Relaxed structures: I-42d CuGaTe2(103) on Pnnm FeAs2(010)

1 cell of CuGaTe2(103) on 4 of FeAs2(010), with [010] along [001]; the film is strained by −3.0% and −4.6% in the plane and +3.6% along its normal. The learned potential PET-MAD placed the film on the substrate, for up to three pairs of terminations. DFT then relaxed up to 6 Å on each side of the interface, with the rest of the substrate held and the rest of the film rigid, and the same atoms of each slab alone.

The interface (64 As, 14 Cu, 32 Fe, 14 Ga and 28 Te atoms), relaxed in r2SCAN+rVV10:
152
Lattice="-5.7271 0 0 -2.8636 -10.4822 0 0 0 60.48" pbc="T T F"
As -5.724 -6.191 6.569
As -2.861 -6.191 6.569
As -5.724 -0.95 6.569
As -2.861 -0.95 6.569
Fe -7.16 -7.794 7.527
Fe -4.296 -7.794 7.527
Fe -4.296 -2.553 7.527
Fe -1.433 -2.553 7.527
As -5.722 -9.521 8.211
As -2.859 -9.521 8.211
As -5.722 -4.279 8.211
As -2.859 -4.279 8.211
As -7.157 -6.92 9.599
As -4.294 -6.92 9.599
As -4.294 -1.678 9.599
As -1.43 -1.678 9.599
Fe -8.588 -10.477 10.387
Fe -5.724 -10.477 10.387
Fe -5.724 -5.236 10.387
Fe -2.861 -5.236 10.387
As -7.157 -8.815 11.204
As -4.293 -8.815 11.204
As -4.293 -3.574 11.204
As -1.43 -3.574 11.204
As -5.727 -6.177 12.524
As -2.864 -6.177 12.524
As -5.727 -0.936 12.524
As -2.864 -0.936 12.524
Fe -7.159 -7.862 13.342
Fe -4.295 -7.862 13.342
Fe -4.295 -2.621 13.342
Fe -1.432 -2.621 13.342
As -5.727 -9.547 14.16
As -2.864 -9.547 14.16
As -5.727 -4.306 14.16
As -2.864 -4.306 14.16
As -7.159 -6.926 15.5
As -4.295 -6.926 15.5
As -4.295 -1.685 15.5
As -1.432 -1.685 15.5
Fe -5.727 -5.241 16.318
Fe -2.864 -5.241 16.318
Fe -2.864 0 16.318
Fe 0 0 16.318
As -7.159 -8.797 17.136
As -4.295 -8.797 17.136
As -4.295 -3.556 17.136
As -1.432 -3.556 17.136
As -5.727 -6.177 18.476
As -2.864 -6.177 18.476
As -5.727 -0.936 18.476
As -2.864 -0.936 18.476
Fe -7.159 -7.862 19.294
Fe -4.295 -7.862 19.294
Fe -4.295 -2.621 19.294
Fe -1.432 -2.621 19.294
As -5.727 -9.547 20.112
As -2.864 -9.547 20.112
As -5.727 -4.306 20.112
As -2.864 -4.306 20.112
As -7.159 -6.926 21.452
As -4.295 -6.926 21.452
As -4.295 -1.685 21.452
As -1.432 -1.685 21.452
Fe -5.727 -5.241 22.27
Fe -2.864 -5.241 22.27
Fe -2.864 0 22.27
Fe 0 0 22.27
As -7.159 -8.797 23.088
As -4.295 -8.797 23.088
As -4.295 -3.556 23.088
As -1.432 -3.556 23.088
As -5.743 -6.176 24.423
As -2.854 -6.181 24.41
As -5.732 -0.97 24.41
As -2.869 -0.954 24.428
Fe -4.302 -7.843 25.216
Fe -1.441 -2.621 25.248
Fe -7.161 -7.868 25.252
Fe -4.3 -2.634 25.276
As -2.87 -9.555 25.998
As -5.739 -9.544 26.041
As -5.753 -4.3 26.081
As -2.855 -4.304 26.056
As -4.278 -6.806 27.273
As -7.179 -6.929 27.446
As -4.288 -1.665 27.437
As -1.452 -1.697 27.405
Fe -2.9 -10.471 28.071
Fe -5.707 -10.415 28.191
Fe -5.748 -5.246 28.237
Fe -2.86 -5.189 28.174
As -4.26 -8.767 28.722
As -7.271 -8.841 29.03
As -4.314 -3.554 29.057
As -1.432 -3.541 29.155
Cu -7.231 -5.717 30.344
Te -4.954 -6.741 30.603
Te -2.538 -0.466 31.028
Cu -6.653 -8.599 31.256
Ga -3.93 -2.635 31.436
Te -2.328 -4.516 32.407
Ga -3.926 -6.442 32.988
Te -2.579 -8.655 33.112
Cu -1.277 -0.185 33.28
Te -5.348 -2.083 33.748
Cu -6.762 -3.987 34.491
Te -5.516 -6.115 34.965
Ga -6.89 -8.301 35.275
Te -5.256 -10.279 35.59
Ga -4.03 -1.769 36.078
Te -2.54 -3.842 36.484
Cu -4.062 -5.789 36.943
Te -2.633 -7.808 37.374
Cu -4.061 -9.83 37.806
Te -5.406 -1.293 38.265
Ga -1.167 -3.37 38.675
Te -5.325 -5.386 39.096
Ga -6.893 -7.405 39.52
Te -5.404 -9.478 39.926
Cu -4.062 -0.942 40.384
Te -2.633 -2.961 40.816
Cu -4.061 -4.984 41.248
Te -2.542 -6.929 41.706
Ga -4.031 -9.006 42.116
Te -5.325 -0.54 42.537
Ga -1.166 -2.558 42.961
Te -5.404 -4.631 43.368
Cu -6.926 -6.578 43.826
Te -5.496 -8.597 44.258
Cu -4.061 -0.137 44.69
Te -2.542 -2.082 45.148
Ga -4.031 -4.159 45.558
Te -2.462 -6.175 45.979
Ga -4.03 -8.194 46.403
Te -8.268 -10.267 46.809
Cu -1.199 -1.731 47.268
Te -5.496 -3.75 47.699
Cu -6.925 -5.773 48.131
Te -5.413 -7.741 48.621
Ga -6.912 -9.828 48.99
Te -2.434 -1.337 49.432
Ga -4.047 -3.304 49.883
Te -2.663 -5.523 50.167
Cu -4.203 -7.43 50.888
Te -2.663 -9.485 51.12
Cu -1.298 -1.036 51.716
Ga -6.458 -5.176 51.82
Te -5.29 -2.936 52.155
Ga -6.379 -9.368 52.768
Te -5.335 -7.025 53.182
Te -2.464 -0.749 53.968

The strained slab of I-42d CuGaTe2(103) alone (14 Cu, 14 Ga and 28 Te atoms), relaxed in r2SCAN+rVV10:
56
Lattice="-5.7271 0 0 -2.8636 -10.4822 0 0 0 38.4" pbc="T T F"
Te -4.89 -7.079 7.242
Te -2.454 -0.391 8.114
Cu -6.774 -5.99 8.244
Cu -6.422 -8.61 8.566
Ga -3.552 -2.162 9.444
Te -2.559 -4.569 9.527
Ga -4.204 -6.624 9.72
Te -2.598 -8.662 10.206
Cu -1.427 -0.147 10.454
Te -5.543 -2.095 11.103
Cu -1.169 -4.179 11.602
Te -5.451 -6.181 12.009
Ga -6.971 -8.24 12.405
Te -5.354 -10.246 12.785
Ga -4.074 -1.78 13.257
Te -2.585 -3.853 13.663
Cu -4.107 -5.799 14.121
Te -2.677 -7.818 14.553
Cu -4.106 -9.841 14.985
Te -5.45 -1.304 15.444
Ga -1.212 -3.381 15.854
Te -5.37 -5.397 16.275
Ga -6.938 -7.415 16.698
Te -5.448 -9.489 17.105
Cu -4.107 -0.953 17.563
Te -2.677 -2.972 17.995
Cu -4.106 -4.994 18.427
Te -2.587 -6.939 18.885
Ga -4.075 -9.016 19.295
Te -5.37 -0.55 19.716
Ga -1.211 -2.569 20.14
Te -5.448 -4.642 20.546
Cu -6.97 -6.588 21.005
Te -5.54 -8.607 21.436
Cu -4.106 -0.148 21.868
Te -2.587 -2.093 22.327
Ga -4.075 -4.17 22.737
Te -2.506 -6.186 23.158
Ga -4.074 -8.204 23.582
Te -8.312 -10.278 23.988
Cu -1.243 -1.742 24.446
Te -5.54 -3.761 24.878
Cu -6.969 -5.783 25.31
Te -5.457 -7.752 25.8
Ga -6.957 -9.838 26.169
Te -2.478 -1.347 26.611
Ga -4.091 -3.314 27.062
Te -2.708 -5.534 27.345
Cu -4.247 -7.44 28.067
Te -2.708 -9.496 28.299
Cu -1.342 -1.046 28.895
Ga -6.503 -5.187 28.999
Te -5.334 -2.946 29.334
Ga -6.423 -9.378 29.947
Te -5.379 -7.035 30.361
Te -2.509 -0.759 31.146

The interface (64 As, 14 Cu, 32 Fe, 14 Ga and 28 Te atoms), relaxed in r2SCAN+rVV10:
152
Lattice="-5.7271 0 0 -2.8636 -10.4822 0 0 0 60.48" pbc="T T F"
As -5.724 -6.191 6.529
As -2.861 -6.191 6.529
As -5.724 -0.95 6.529
As -2.861 -0.95 6.529
Fe -7.16 -7.794 7.488
Fe -4.296 -7.794 7.488
Fe -4.296 -2.553 7.488
Fe -1.433 -2.553 7.488
As -5.722 -9.521 8.172
As -2.859 -9.521 8.172
As -5.722 -4.279 8.172
As -2.859 -4.279 8.172
As -7.157 -6.92 9.56
As -4.294 -6.92 9.56
As -4.294 -1.678 9.56
As -1.43 -1.678 9.56
Fe -8.588 -10.477 10.348
Fe -5.724 -10.477 10.348
Fe -5.724 -5.236 10.348
Fe -2.861 -5.236 10.348
As -7.157 -8.815 11.165
As -4.293 -8.815 11.165
As -4.293 -3.574 11.165
As -1.43 -3.574 11.165
As -5.727 -6.177 12.485
As -2.864 -6.177 12.485
As -5.727 -0.936 12.485
As -2.864 -0.936 12.485
Fe -7.159 -7.862 13.303
Fe -4.295 -7.862 13.303
Fe -4.295 -2.621 13.303
Fe -1.432 -2.621 13.303
As -5.727 -9.547 14.121
As -2.864 -9.547 14.121
As -5.727 -4.306 14.121
As -2.864 -4.306 14.121
As -7.159 -6.926 15.461
As -4.295 -6.926 15.461
As -4.295 -1.685 15.461
As -1.432 -1.685 15.461
Fe -5.727 -5.241 16.279
Fe -2.864 -5.241 16.279
Fe -2.864 0 16.279
Fe 0 0 16.279
As -7.159 -8.797 17.097
As -4.295 -8.797 17.097
As -4.295 -3.556 17.097
As -1.432 -3.556 17.097
As -5.727 -6.177 18.437
As -2.864 -6.177 18.437
As -5.727 -0.936 18.437
As -2.864 -0.936 18.437
Fe -7.159 -7.862 19.255
Fe -4.295 -7.862 19.255
Fe -4.295 -2.621 19.255
Fe -1.432 -2.621 19.255
As -5.727 -9.547 20.073
As -2.864 -9.547 20.073
As -5.727 -4.306 20.073
As -2.864 -4.306 20.073
As -7.159 -6.926 21.413
As -4.295 -6.926 21.413
As -4.295 -1.685 21.413
As -1.432 -1.685 21.413
Fe -5.727 -5.241 22.231
Fe -2.864 -5.241 22.231
Fe -2.864 0 22.231
Fe 0 0 22.231
As -7.159 -8.797 23.049
As -4.295 -8.797 23.049
As -4.295 -3.556 23.049
As -1.432 -3.556 23.049
As -5.719 -6.192 24.375
As -2.861 -6.18 24.39
As -5.721 -0.952 24.389
As -2.86 -0.971 24.367
Fe -7.154 -7.851 25.19
Fe -4.283 -7.867 25.215
Fe -4.291 -2.63 25.204
Fe -1.424 -2.638 25.238
As -5.725 -9.56 25.957
As -2.842 -9.546 26.006
As -5.711 -4.31 26.008
As -2.865 -4.306 26.045
As -7.125 -6.89 27.32
As -4.29 -6.886 27.37
As -4.296 -1.716 27.36
As -1.397 -1.655 27.396
Fe -2.895 -0.003 28.011
Fe -8.51 -10.415 28.135
Fe -5.709 -5.175 28.117
Fe -2.852 -5.247 28.222
As -4.374 -8.857 28.836
As -7.073 -8.755 28.92
As -1.437 -3.543 29.023
As -4.279 -3.543 29.074
Te -2.534 -6.387 30.651
Te -5.331 -0.521 30.942
Ga -3.779 -8.635 31.146
Ga -1.054 -2.691 31.426
Te -5.095 -4.582 32.088
Cu -6.72 -6.385 32.644
Te -5.534 -8.565 33.02
Cu -4.01 -0.23 33.168
Te -2.356 -2.056 33.697
Ga -3.868 -4.063 34.284
Te -2.389 -6.145 34.72
Ga -3.942 -8.21 35.08
Te -8.129 -10.281 35.416
Cu -1.083 -1.726 35.911
Te -5.378 -3.758 36.373
Cu -6.806 -5.781 36.805
Te -5.288 -7.726 37.263
Ga -6.776 -9.803 37.673
Te -2.343 -1.337 38.094
Ga -3.912 -3.355 38.518
Te -2.422 -5.429 38.924
Cu -3.944 -7.375 39.383
Te -8.241 -9.394 39.814
Cu -1.079 -0.934 40.246
Te -5.288 -2.879 40.705
Ga -6.776 -4.956 41.115
Te -5.207 -6.972 41.536
Ga -6.775 -8.991 41.959
Te -2.422 -0.582 42.366
Cu -3.944 -2.528 42.824
Te -2.514 -4.547 43.256
Cu -3.943 -6.57 43.688
Te -2.424 -8.515 44.146
Ga -1.049 -0.11 44.556
Te -5.207 -2.126 44.977
Ga -6.775 -4.144 45.401
Te -5.286 -6.218 45.807
Cu -6.808 -8.164 46.266
Te -5.378 -10.183 46.697
Cu -3.943 -1.723 47.129
Te -2.424 -3.668 47.588
Ga -3.913 -5.745 47.998
Te -2.343 -7.761 48.419
Ga -3.941 -9.77 48.843
Te -5.281 -1.341 49.247
Cu -0.995 -3.35 49.646
Te -5.39 -5.444 50.14
Cu -7.035 -7.366 50.762
Te -5.303 -9.327 51.025
Ga -4.001 -0.912 51.523
Te -2.392 -2.984 51.728
Ga -3.4 -5.393 51.797
Cu -3.425 -9.435 52.687
Cu -0.888 -1.538 53.007
Te -2.29 -7.163 53.131
Te -4.71 -0.428 53.996

The strained slab of I-42d CuGaTe2(103) alone (14 Cu, 14 Ga and 28 Te atoms), relaxed in r2SCAN+rVV10:
56
Lattice="-5.7271 0 0 -2.8636 -10.4822 0 0 0 38.4" pbc="T T F"
Te -2.269 -6.793 7.253
Te -5.154 -0.513 8.067
Ga -3.318 -8.638 8.457
Te -5.114 -4.592 9.088
Ga -6.293 -2.356 9.414
Cu -6.838 -6.477 9.496
Te -5.34 -8.527 10.082
Cu -3.983 -0.107 10.326
Te -2.472 -2.009 11.084
Ga -3.866 -4.23 11.359
Te -2.252 -6.2 11.782
Ga -3.883 -8.183 12.228
Te -8.084 -10.252 12.588
Cu -0.992 -1.722 13.116
Te -5.323 -3.778 13.523
Cu -6.752 -5.801 13.955
Te -5.233 -7.745 14.413
Ga -6.721 -9.823 14.823
Te -2.289 -1.356 15.244
Ga -3.857 -3.375 15.668
Te -2.368 -5.448 16.074
Cu -3.889 -7.395 16.533
Te -8.187 -9.414 16.964
Cu -1.025 -0.954 17.396
Te -5.233 -2.899 17.855
Ga -6.721 -4.976 18.265
Te -5.152 -6.992 18.686
Ga -6.721 -9.011 19.11
Te -2.368 -0.602 19.516
Cu -3.889 -2.548 19.974
Te -2.46 -4.567 20.406
Cu -3.888 -6.59 20.838
Te -2.37 -8.534 21.296
Ga -0.994 -0.13 21.706
Te -5.152 -2.145 22.127
Ga -6.721 -4.164 22.551
Te -5.231 -6.237 22.957
Cu -6.753 -8.184 23.416
Te -5.323 -10.203 23.848
Cu -3.888 -1.743 24.28
Te -2.37 -3.688 24.738
Ga -3.858 -5.765 25.148
Te -2.289 -7.781 25.569
Ga -3.886 -9.79 25.993
Te -5.226 -1.361 26.397
Cu -0.94 -3.369 26.796
Te -5.336 -5.464 27.29
Cu -6.98 -7.386 27.912
Te -5.248 -9.347 28.175
Ga -3.946 -0.932 28.674
Ga -3.346 -5.413 28.947
Te -2.338 -3.004 28.878
Cu -3.371 -9.455 29.837
Cu -0.833 -1.558 30.157
Te -2.235 -7.183 30.281
Te -4.655 -0.448 31.146
